Relaxed structures: I4/mmm Ba3In2O6(001) on Fm-3m CsF(100)

1 cell of Ba3In2O6(001) on 1 of CsF(100), with [100] along [011]; the film is strained by +0.4% and +0.4% in the plane and −0.2% along its normal. The learned potential PET-MAD placed the film on the substrate, for up to three pairs of terminations. DFT then relaxed up to 6 Å on each side of the interface, with the rest of the substrate held and the rest of the film rigid, and the same atoms of each slab alone.

The interface (9 Ba, 7 Cs, 7 F, 6 In and 18 O atoms), relaxed in r2SCAN+rVV10:
47
Lattice="4.2077 0 0 0 4.2077 0 0 0 64" pbc="T T F"
Cs 4.205 0.002 6.636
F 2.099 2.104 6.747
F 4.207 0.008 9.58
Cs 2.111 2.112 9.65
Cs 0 0 12.638
F 2.104 2.104 12.638
F 0 0 15.614
Cs 2.104 2.104 15.614
Cs 0 0 18.589
F 2.104 2.104 18.589
F 0.002 4.199 21.509
Cs 2.107 2.094 21.624
Cs 0.009 4.194 24.569
F 2.112 2.091 24.907
O 0.017 4.196 27.317
Ba 2.116 2.087 27.619
In 0.015 4.192 29.379
O 0.015 2.088 29.752
O 2.119 4.192 29.752
Ba 2.119 2.088 31.562
O 0.017 2.088 33.357
O 2.118 4.192 33.358
In 0.014 4.192 33.748
Ba 2.118 2.088 35.49
O 0.014 4.192 35.828
O 2.118 2.088 38.033
Ba 0.015 4.192 38.371
In 2.118 2.087 40.113
O 0.014 2.089 40.503
O 2.12 4.191 40.503
Ba 0.016 4.192 42.307
O 0.014 2.088 44.113
O 2.121 4.192 44.111
In 2.118 2.088 44.502
Ba 0.015 4.192 46.244
O 2.118 2.088 46.583
O 0.014 4.191 48.787
Ba 2.119 2.088 49.125
In 0.015 4.191 50.867
O 0.017 2.087 51.258
O 2.118 4.193 51.257
Ba 2.119 2.087 53.067
O 0.014 2.089 54.874
O 2.119 4.191 54.873
In 0.016 4.194 55.268
Ba 2.121 2.086 57.001
O 0.01 4.197 57.325

The strained slab of I4/mmm Ba3In2O6(001) alone (9 Ba, 6 In and 18 O atoms), relaxed in r2SCAN+rVV10:
33
Lattice="4.2077 0 0 0 4.2077 0 0 0 43.2" pbc="T T F"
O 0.011 0.129 6.6
Ba 2.127 1.983 6.921
In 0.019 4.174 8.647
O 0.019 2.083 9.049
O 2.123 4.189 9.03
Ba 2.123 2.085 10.848
O 0.022 2.085 12.648
O 2.122 4.189 12.649
In 0.018 4.189 13.039
Ba 2.123 2.085 14.781
O 0.019 4.189 15.119
O 2.123 2.085 17.324
Ba 0.019 4.189 17.662
In 2.123 2.085 19.404
O 0.019 2.087 19.794
O 2.125 4.188 19.794
Ba 0.02 4.189 21.599
O 0.018 2.086 23.404
O 2.126 4.189 23.402
In 2.122 2.085 23.793
Ba 0.019 4.189 25.535
O 2.123 2.085 25.874
O 0.019 4.189 28.078
Ba 2.123 2.085 28.416
In 0.019 4.189 30.159
O 0.021 2.084 30.549
O 2.123 4.19 30.549
Ba 2.123 2.084 32.358
O 0.018 2.086 34.165
O 2.123 4.188 34.164
In 0.02 4.191 34.559
Ba 2.126 2.083 36.292
O 0.014 4.194 36.616
